Relaxed structures: I41/amd TiO2(112) on I41/amd In2S3(001)

2 cells of TiO2(112) on 1 of In2S3(001), with [1-31] along [010]; the film is strained by +0.9% and −1.0% in the plane and +0.1% along its normal. The learned potential PET-MAD placed the film on the substrate, for up to three pairs of terminations. DFT then relaxed up to 6 Å on each side of the interface, with the rest of the substrate held and the rest of the film rigid, and the same atoms of each slab alone.

The interface (24 In, 64 O, 36 S and 32 Ti atoms), relaxed in r2SCAN+rVV10:
156
Lattice="7.6427 0 0 0 7.6427 0 0 0 56" pbc="T T F"
S 2.119 3.824 7.044
S 5.523 3.818 7.047
S 5.576 0 7.483
S 2.061 7.64 7.482
In 3.817 1.911 7.609
In 3.82 5.731 7.606
In -0.001 3.821 8.375
In 1.831 0 10.021
In 5.814 0.002 10.021
S 0.002 1.899 10.027
S 7.642 5.744 10.025
S 3.823 1.803 10.133
S 3.821 5.841 10.132
In 3.821 3.821 11.512
S 1.841 0 12.58
S 5.802 0 12.58
In 0 1.763 12.713
In 0 5.88 12.713
S 1.741 3.821 12.856
S 5.902 3.821 12.856
S 0 2.08 15.334
S 0 5.562 15.334
In 2.058 3.821 15.477
In 5.584 3.821 15.477
S 3.821 1.98 15.609
S 3.821 5.662 15.609
In 0 0 16.678
S 1.961 3.821 18.126
S 5.682 3.821 18.126
S 1.961 0 18.186
S 5.682 0 18.186
In 3.821 1.911 18.156
In 3.821 5.732 18.156
In 0 3.821 19.634
S 3.821 1.841 20.703
S 3.821 5.802 20.703
In 2.058 0 20.835
In 5.584 0 20.835
S 0 1.741 20.978
S 0 5.902 20.978
S 1.741 0 23.456
S 5.902 0 23.456
In 0 2.058 23.599
In 0 5.584 23.599
S 1.841 3.821 23.731
S 5.802 3.821 23.731
In 3.823 7.64 24.79
S 3.848 1.987 26.248
S 3.807 5.647 26.244
S 7.615 1.908 26.277
In 1.855 3.782 26.261
In 5.799 3.859 26.27
S 0.023 5.737 26.276
In 7.624 7.642 27.943
In 3.856 1.993 28.837
S 1.973 3.776 28.766
S 5.649 3.872 28.797
In 3.77 5.637 28.831
S 2.123 0.081 29.25
S 5.487 7.561 29.274
O 6.985 1.726 30.928
O 4.043 2.593 30.947
O 0.164 6.348 30.918
O 3.206 5.483 30.956
Ti 1.815 6.533 31.735
Ti 6.8 7.635 31.724
Ti 5.791 2.686 31.825
Ti 3.061 3.846 31.896
O 0.663 0.239 32.756
O 5.486 1.239 32.826
O 1.649 5.055 32.795
O 4.484 4.048 32.906
O 2.021 2.628 33.027
O 6.916 3.716 33.025
O 5.84 6.459 33.007
O 3.078 7.507 33.008
Ti 1.878 0.981 34.049
Ti 4.686 0.019 34.064
Ti 0.9 3.825 34.075
Ti 5.73 4.871 34.101
O 3.498 1.273 35.033
O 0.62 2.208 35.032
O 4.457 6.048 35.048
O 7.339 5.094 35.051
O 5.9 0.748 35.439
O 2.09 4.57 35.428
O 1.15 7.453 35.424
O 4.997 3.653 35.465
Ti 7.573 1.026 36.396
Ti 4.699 1.972 36.398
Ti 3.752 4.848 36.396
Ti 0.877 5.793 36.398
O 6.348 2.217 37.384
O 3.496 3.194 37.374
O 2.527 6.038 37.384
O 7.317 7.015 37.374
O 1.112 1.773 37.745
O 4.933 5.595 37.745
O 3.961 0.793 37.753
O 0.139 4.615 37.753
Ti 2.759 2.018 38.73
Ti 7.528 2.964 38.733
Ti 6.581 5.84 38.73
Ti 3.706 6.785 38.733
O 2.504 0.364 39.708
O 1.534 3.209 39.719
O 6.325 4.186 39.708
O 5.356 7.03 39.719
O 6.79 1.786 40.088
O 3.941 2.766 40.079
O 2.969 5.607 40.088
O 0.12 6.587 40.079
Ti 6.536 0.135 41.067
Ti 5.589 3.01 41.065
Ti 2.714 3.956 41.067
Ti 1.767 6.832 41.065
O 5.333 1.357 42.043
O 1.512 5.178 42.043
O 0.542 0.38 42.053
O 4.364 4.201 42.053
O 1.976 2.778 42.422
O 6.77 3.758 42.413
O 5.798 6.599 42.422
O 2.949 7.579 42.413
Ti 4.596 0.181 43.399
Ti 1.722 1.127 43.401
Ti 0.775 4.003 43.399
Ti 5.543 4.948 43.401
O 3.402 1.396 44.367
O 0.503 2.323 44.362
O 7.223 5.218 44.367
O 4.324 6.144 44.362
O 5.804 0.87 44.74
O 4.859 3.743 44.744
O 1.983 4.691 44.74
O 1.038 7.564 44.744
Ti 7.399 1.091 45.714
Ti 4.633 2.146 45.714
Ti 3.578 4.912 45.714
Ti 0.811 5.967 45.714
O 6.266 2.296 46.757
O 3.426 3.28 46.754
O 2.445 6.118 46.757
O 7.248 7.101 46.754
O 3.956 0.874 46.977
O 1.028 1.771 46.975
O 0.135 4.696 46.977
O 4.849 5.592 46.975
Ti 2.462 2.021 47.985
Ti 7.524 3.261 47.985
Ti 6.283 5.842 47.985
Ti 3.703 7.082 47.985
O 2.558 0.43 48.978
O 1.474 3.167 48.976
O 6.38 4.251 48.978
O 5.296 6.988 48.976

The strained slab of I41/amd TiO2(112) alone (64 O and 32 Ti atoms), relaxed in r2SCAN+rVV10:
96
Lattice="7.6427 0 0 0 7.6427 0 0 0 32" pbc="T T F"
O 6.753 1.692 6.915
O 4.029 2.79 6.915
O 2.932 5.513 6.915
O 0.208 6.611 6.915
Ti 6.847 0.101 7.9
Ti 5.62 2.695 7.899
Ti 3.026 3.922 7.899
Ti 1.799 6.516 7.899
O 0.624 0.357 8.93
O 5.363 1.275 8.928
O 4.445 4.178 8.93
O 1.541 5.097 8.928
O 2.052 2.673 9.128
O 6.869 3.67 9.127
O 5.873 6.494 9.128
O 3.048 7.491 9.127
Ti 1.907 1.026 10.181
Ti 0.872 3.812 10.178
Ti 5.729 4.847 10.181
Ti 4.693 7.633 10.178
O 3.504 1.261 11.156
O 0.634 2.214 11.153
O 7.325 5.083 11.156
O 4.455 6.036 11.153
O 5.91 0.74 11.527
O 4.983 3.631 11.531
O 2.088 4.561 11.527
O 1.162 7.452 11.531
Ti 7.581 1.011 12.497
Ti 4.707 1.957 12.499
Ti 3.76 4.832 12.497
Ti 0.885 5.778 12.499
O 6.356 2.202 13.485
O 3.504 3.179 13.475
O 2.535 6.023 13.485
O 7.326 7 13.475
O 1.121 1.758 13.845
O 4.942 5.58 13.845
O 3.969 0.778 13.854
O 0.148 4.6 13.854
Ti 2.768 2.003 14.832
Ti 7.536 2.949 14.834
Ti 6.589 5.825 14.832
Ti 3.715 6.77 14.834
O 2.512 0.349 15.809
O 1.543 3.194 15.82
O 6.333 4.171 15.809
O 5.364 7.015 15.82
O 6.798 1.771 16.189
O 3.95 2.751 16.18
O 2.977 5.592 16.189
O 0.128 6.572 16.18
Ti 6.544 0.12 17.168
Ti 5.597 2.995 17.166
Ti 2.723 3.941 17.168
Ti 1.776 6.817 17.166
O 5.341 1.342 18.144
O 1.52 5.163 18.144
O 0.551 0.365 18.154
O 4.372 4.186 18.154
O 1.985 2.763 18.523
O 6.779 3.743 18.515
O 5.806 6.584 18.523
O 2.958 7.564 18.515
Ti 4.605 0.166 19.5
Ti 1.73 1.112 19.502
Ti 0.783 3.987 19.5
Ti 5.552 4.933 19.502
O 3.41 1.381 20.468
O 0.511 2.308 20.463
O 7.232 5.203 20.468
O 4.333 6.129 20.463
O 5.812 0.855 20.841
O 4.868 3.728 20.845
O 1.991 4.676 20.841
O 1.046 7.549 20.845
Ti 7.407 1.076 21.815
Ti 4.641 2.131 21.815
Ti 3.586 4.897 21.815
Ti 0.82 5.952 21.815
O 6.275 2.281 22.858
O 3.435 3.264 22.855
O 2.453 6.103 22.858
O 7.256 7.086 22.855
O 3.965 0.859 23.078
O 1.037 1.756 23.076
O 0.143 4.681 23.078
O 4.858 5.577 23.076
Ti 2.47 2.006 24.086
Ti 7.533 3.246 24.086
Ti 6.291 5.827 24.086
Ti 3.711 7.067 24.086
O 2.567 0.415 25.079
O 1.483 3.152 25.078
O 6.388 4.236 25.079
O 5.304 6.973 25.078
